Relaxed surfaces of Sr5Bi3 (P63/mcm)

Miller indices refer to the conventional cell with roughly a = 9.7 Å, c = 7.5 Å. A slab's termination, or an adsorbate's site, needn't be the most stable one. Unless it was free, the lattice is the bulk crystal's, which may come from another functional.

A (0001) slab (12 Bi and 20 Sr atoms, net moment 2 μB), relaxed in r2SCAN+rVV10:
32
Lattice="9.6723 0 0 -4.8361 8.3764 0 0 0 30.3587" pbc="T T F"
Sr 4.836 2.792 7.82
Bi 5.909 0.121 9.495
Bi 1.987 3.199 9.495
Bi 6.613 5.056 9.495
Sr -1.193 2.189 9.888
Sr 3.537 6.249 9.888
Sr -2.344 8.315 9.888
Sr 0 5.584 11.16
Sr 4.836 2.792 11.499
Bi -1.863 3.294 13.307
Bi 2.915 5.116 13.307
Bi -1.052 8.343 13.307
Sr 7.237 0.015 13.372
Sr 1.23 2.101 13.372
Sr 6.041 6.26 13.372
Sr 0 5.584 15.109
Sr 4.836 2.792 15.249
Sr -1.204 2.116 16.986
Sr 3.606 6.275 16.986
Sr -2.401 8.361 16.986
Bi 5.888 0.033 17.052
Bi 1.921 3.261 17.052
Bi 6.699 5.082 17.052
Sr 0 5.584 18.86
Sr 4.836 2.792 19.199
Sr 7.18 0.061 20.471
Sr 1.299 2.128 20.471
Sr 6.029 6.187 20.471
Bi -1.777 3.32 20.864
Bi 2.849 5.178 20.864
Bi -1.073 8.255 20.864
Sr 0 5.584 22.538

A (0001) slab (12 Bi and 20 Sr atoms, net moment 2 μB), relaxed in r2SCAN+rVV10 with the first 16 atoms held:
32
Lattice="9.6723 0 0 -4.8361 8.3764 0 0 0 28.4889" pbc="T T F"
Sr 4.836 2.792 11.44
Sr 0 5.584 11.44
Bi 3.775 0 13.31
Sr 7.236 0 13.31
Sr 1.218 2.11 13.31
Bi -1.888 3.269 13.31
Bi 2.949 5.107 13.31
Sr -3.618 6.267 13.31
Sr 4.836 2.792 15.179
Sr 0 5.584 15.179
Sr 2.436 0 17.049
Bi 5.897 0 17.049
Sr -1.218 2.11 17.049
Bi 1.888 3.269 17.049
Bi -2.949 5.107 17.049
Sr 3.618 6.267 17.049
Sr 4.836 2.792 7.542
Sr 0 5.584 7.542
Bi 5.792 0 9.293
Bi 1.94 3.36 9.293
Bi -2.896 5.016 9.293
Sr 2.377 0 9.865
Sr -1.189 2.059 9.865
Sr 3.647 6.318 9.865
Sr 4.836 2.792 19.022
Sr 0 5.584 19.022
Bi 3.437 0 20.485
Bi -1.719 2.977 20.485
Bi 3.118 5.4 20.485
Sr 6.767 0 20.903
Sr 1.453 2.516 20.903
Sr -3.383 5.86 20.903

A (10-12) slab (18 Bi and 30 Sr atoms, net moment 2 μB), relaxed in r2SCAN+rVV10 with the first 16 atoms held:
48
Lattice="9.6723 0 0 0 18.3466 0 0 0 24.8953" pbc="T T F"
Bi 7.785 8.321 11.115
Bi 6.724 17.495 11.115
Sr 1.218 7.262 11.588
Sr 3.618 16.436 11.588
Sr 4.836 2.024 11.878
Sr 0 11.197 11.878
Bi 3.775 5.336 12.448
Sr 7.236 5.336 12.448
Bi 1.061 14.509 12.448
Sr 7.272 14.509 12.448
Sr 4.836 8.648 13.017
Sr 0 17.821 13.017
Sr 1.218 3.41 13.308
Sr 3.618 12.583 13.308
Bi 7.785 2.351 13.78
Bi 6.724 11.524 13.78
Bi 1.639 6.738 7.945
Bi 3.197 15.912 7.945
Sr 4.568 0.479 8.363
Sr 0.268 9.653 8.363
Sr 8.324 5.849 8.544
Sr 6.185 15.022 8.544
Bi 5.844 3.715 9.016
Bi 8.664 12.889 9.016
Sr 4.592 7.156 9.339
Sr 0.244 16.329 9.339
Sr 2.477 3.978 9.357
Sr 2.359 13.151 9.357
Sr 8.384 1.962 10.179
Sr 6.125 11.135 10.179
Bi 1.828 0.921 10.43
Bi 3.008 10.094 10.43
Bi 3.008 0.578 14.466
Bi 1.828 9.751 14.466
Sr 8.384 8.71 14.716
Sr 6.125 17.884 14.716
Sr 2.477 6.694 15.538
Sr 2.359 15.867 15.538
Sr 4.592 3.516 15.557
Sr 0.244 12.69 15.557
Bi 5.844 6.956 15.879
Bi 8.664 16.13 15.879
Sr 8.324 4.823 16.351
Sr 6.185 13.996 16.351
Sr 0.268 1.019 16.532
Sr 4.568 10.193 16.532
Bi 1.639 3.933 16.95
Bi 3.197 13.107 16.95

A (11-22) slab (24 Bi and 40 Sr atoms, net moment 7.1 μB), relaxed in r2SCAN+rVV10:
64
Lattice="12.2268 0 0 0 16.7529 0 0 0 25.9354" pbc="T T F"
Bi 8.928 0 8.048
Sr 2.738 2.147 8.157
Sr 10.551 2.877 8.216
Sr 10.551 13.876 8.216
Sr 2.738 14.606 8.157
Bi 7.989 5.165 8.294
Bi 7.989 11.588 8.294
Sr 4.627 5.483 8.369
Sr 4.627 11.27 8.369
Sr 1.471 8.376 8.677
Sr 7.807 8.376 8.718
Bi 1.134 5.047 8.773
Bi 1.134 11.706 8.773
Bi 0.631 0 9.364
Sr 6.948 2.147 9.432
Sr 6.948 14.606 9.432
Bi 4.668 8.376 10.163
Sr 10.796 6.112 10.713
Sr 10.796 10.641 10.713
Bi 4.268 3.237 11.182
Bi 4.268 13.516 11.182
Sr 9.995 0 11.345
Sr 0.693 2.774 11.472
Sr 6.845 5.568 11.474
Sr 6.845 11.185 11.474
Sr 0.693 13.979 11.472
Sr 3.781 0 11.559
Bi 9.486 3.22 11.896
Bi 9.486 13.533 11.896
Sr 2.825 6.218 12.074
Sr 2.825 10.534 12.074
Bi 8.822 8.376 12.232
Bi 1.078 0 13.703
Sr 7.075 2.158 13.861
Sr 7.075 14.595 13.861
Bi 0.414 5.157 14.039
Bi 0.414 11.596 14.039
Sr 6.119 8.376 14.376
Sr 3.055 2.809 14.461
Sr 9.207 5.603 14.464
Sr 9.207 11.15 14.464
Sr 3.055 13.944 14.461
Sr 12.132 8.376 14.59
Bi 5.632 5.14 14.754
Bi 5.632 11.613 14.754
Sr 11.331 2.264 15.223
Sr 11.331 14.489 15.223
Bi 5.233 0 15.772
Sr 2.952 6.229 16.503
Sr 2.952 10.524 16.503
Bi 9.269 8.376 16.571
Sr 2.093 0 17.217
Bi 8.766 3.33 17.162
Bi 8.766 13.423 17.162
Sr 8.43 0 17.258
Sr 5.273 2.894 17.566
Bi 1.911 3.212 17.642
Bi 1.911 13.541 17.642
Sr 5.273 13.859 17.566
Sr 11.576 5.5 17.719
Sr 11.576 11.253 17.719
Sr 7.162 6.23 17.778
Sr 7.162 10.523 17.778
Bi 0.972 8.376 17.887

A (11-21) slab (18 Bi and 30 Sr atoms, net moment 5.5 μB), relaxed in r2SCAN+rVV10:
48
Lattice="12.2268 0 0 0.7495 12.2038 0 0 0 27.5834" pbc="T T F"
Sr 0.767 9.492 7.91
Sr 4.191 8.016 7.958
Sr 9.396 0.696 8.114
Sr 4.557 4.178 8.858
Bi 1.631 6.248 8.915
Bi 6.408 1.415 9.202
Bi 6.919 6.689 9.289
Sr 10.41 6.182 9.55
Sr 6.954 10.193 9.698
Bi 10.396 9.866 9.861
Bi 3.388 10.256 10.291
Bi 10.593 2.769 10.384
Sr 0.167 0.13 10.979
Sr 7.647 4.109 11.426
Sr 1.319 4.335 11.636
Sr 4.368 0.998 11.682
Sr 0.796 8.27 11.711
Sr 8.361 0.242 11.858
Sr 4.985 7.51 11.951
Sr 9.202 8.632 12.96
Bi 10.952 5.895 13.202
Bi 6.534 10.511 13.268
Bi 1.956 1.855 13.772
Sr 10.697 2.446 13.777
Sr 3.029 10.463 13.806
Bi 11.77 11.053 13.812
Bi 7.191 2.397 14.315
Bi 2.774 7.013 14.381
Sr 4.524 4.277 14.624
Sr 8.741 5.398 15.632
Sr 4.615 0.463 15.725
Sr 0.703 4.639 15.872
Sr 12.407 8.573 15.948
Sr 9.358 11.91 15.901
Sr 6.079 8.799 16.158
Sr 0.582 0.574 16.605
Bi 3.132 10.14 17.199
Bi 10.338 2.652 17.292
Bi 3.33 3.043 17.722
Sr 6.772 2.715 17.886
Sr 3.316 6.727 18.033
Bi 6.807 6.22 18.294
Bi 7.318 11.494 18.382
Bi 12.094 6.66 18.668
Sr 9.169 8.73 18.725
Sr 3.58 0.009 19.469
Sr 9.535 4.893 19.626
Sr 0.732 3.417 19.674
